Relaxed surfaces of CoTe3Al (R3m)

Miller indices refer to the conventional cell with roughly a = 3.9 Å, c = 28.8 Å. A slab's termination, or an adsorbate's site, needn't be the most stable one. Unless it was free, the lattice is the bulk crystal's, which may come from another functional.

A (0001) slab (2 Al, 2 Co and 6 Te atoms), relaxed in r2SCAN+rVV10 with the first 4 atoms held:
10
Lattice="3.9373 0 0 -1.9687 3.4098 0 0 0 30.4937" pbc="T T F"
Al 0 2.273 12.245
Te 0 0 13.547
Te 0 2.273 16.947
Co 0 0 18.289
Te 0 0 7.119
Co 1.969 1.137 8.484
Te 0 2.273 9.645
Te 1.969 1.137 19.46
Al 1.969 1.137 22.054
Te 0 2.273 23.372

A (11-20) slab (6 Al, 6 Co and 18 Te atoms), relaxed in r2SCAN+rVV10:
30
Lattice="6.8197 0 0 2.2732 9.8168 0 0 0 24.1033" pbc="T T F"
Te 2.192 4.266 6.564
Te 4.966 0.929 6.702
Te 4.613 8.763 7.43
Co 2.468 9.796 7.63
Al 3.848 2.829 7.965
Te 5.35 5.003 8.738
Al 0.968 4.108 8.761
Co 3.579 0.553 9.09
Te 1.213 1.517 9.192
Te 7.934 8.82 9.378
Te 2.113 5.398 10.87
Te 4.689 8.907 11.036
Te 4.698 1.662 11.089
Al 4.499 4.283 11.095
Co 0.135 0.394 11.154
Co 3.544 0.394 12.949
Te 1.289 1.662 13.015
Al 1.09 4.283 13.008
Te 8.099 8.907 13.067
Te 5.523 5.398 13.234
Te 4.524 8.82 14.725
Te 4.623 1.517 14.911
Co 0.169 0.553 15.013
Al 4.378 4.108 15.342
Te 1.94 5.003 15.365
Al 7.258 2.829 16.139
Co 5.878 9.796 16.473
Te 8.023 8.763 16.674
Te 1.557 0.929 17.401
Te 5.602 4.266 17.54

A (10-14) slab (5 Al, 5 Co and 15 Te atoms), relaxed in r2SCAN+rVV10 with the first 11 atoms held:
25
Lattice="3.9373 0 0 0 10.8185 0 0 0 29.7565" pbc="T T F"
Co 0 0.125 11.749
Al 0 4.503 12.226
Te 0 2.145 13.318
Te 1.969 10.203 13.344
Te 0 6.64 13.742
Co 1.969 1.558 14.843
Al 1.969 5.936 15.32
Te 0 0.817 16.438
Te 1.969 3.578 16.412
Te 1.969 8.073 16.836
Co 0 2.991 17.937
Te 0 3.033 7.191
Te 0 9.682 7.618
Al 1.969 2.971 8.784
Co 1.969 9.529 9.044
Te 1.969 0.777 10.307
Te 0 8.708 10.471
Te 1.969 5.006 10.556
Al 0 7.499 18.472
Te 0 5.029 19.299
Te 1.969 2.301 19.541
Co 1.969 4.702 20.809
Te 0 8.731 20.802
Al 1.969 6.885 21.323
Te 0 4.781 22.513

A (0 1 -1 11) slab (6 Al, 6 Co and 18 Te atoms), relaxed in r2SCAN+rVV10 with the first 10 atoms held:
30
Lattice="3.9373 0 0 1.9687 15.8961 0 0 0 25.6244" pbc="T T F"
Te 3.937 6.017 11.342
Co 1.969 7.74 11.696
Te 3.937 9.359 11.917
Al 1.969 13.646 11.855
Te 3.937 15.343 12.177
Te 1.969 3.335 13.447
Co 3.937 5.058 13.801
Te 1.969 6.677 14.022
Al 3.937 10.964 13.961
Te 1.969 12.662 14.283
Te 3.937 11.425 7.216
Te 1.969 5.032 7.471
Co 1.969 13.047 7.756
Te 3.937 14.7 7.754
Al 3.937 4.588 8.992
Te 1.969 8.675 9.232
Al 1.969 0.532 9.69
Co 3.937 10.386 9.661
Te 1.969 11.934 9.912
Te 3.937 2.165 10.187
Te 3.937 0.815 15.448
Co 1.969 2.459 15.845
Te 3.937 4.062 16.079
Al 1.969 8.03 16.272
Te 3.937 9.786 16.368
Co 3.937 0.276 17.793
Te 3.937 14.632 17.898
Te 1.969 1.855 18.316
Al 3.937 4.991 18.574
Te 1.969 6.862 18.621

A (0 1 -1 11) slab (6 Al, 6 Co and 18 Te atoms), relaxed in r2SCAN+rVV10 with the first 10 atoms held:
30
Lattice="3.9373 0 0 1.9687 15.8961 0 0 0 25.6244" pbc="T T F"
Te 3.937 6.017 11.342
Co 1.969 7.74 11.696
Te 3.937 9.359 11.917
Al 1.969 13.646 11.855
Te 3.937 15.343 12.177
Te 1.969 3.335 13.447
Co 3.937 5.058 13.801
Te 1.969 6.677 14.022
Al 3.937 10.964 13.961
Te 1.969 12.662 14.283
Te 3.937 11.426 7.215
Te 1.969 5.036 7.471
Co 1.969 13.048 7.757
Te 3.937 14.701 7.752
Al 3.937 4.591 8.992
Te 1.969 8.675 9.233
Al 1.969 0.533 9.689
Co 3.937 10.386 9.66
Te 1.969 11.935 9.912
Te 3.937 2.167 10.187
Te 3.937 0.841 15.498
Co 1.969 2.486 15.86
Te 3.937 4.079 16.076
Al 1.969 8.026 16.275
Te 3.937 9.783 16.368
Co 3.937 0.36 17.862
Te 3.937 14.714 17.986
Te 1.969 1.944 18.359
Al 3.937 4.993 18.568
Te 1.969 6.863 18.63
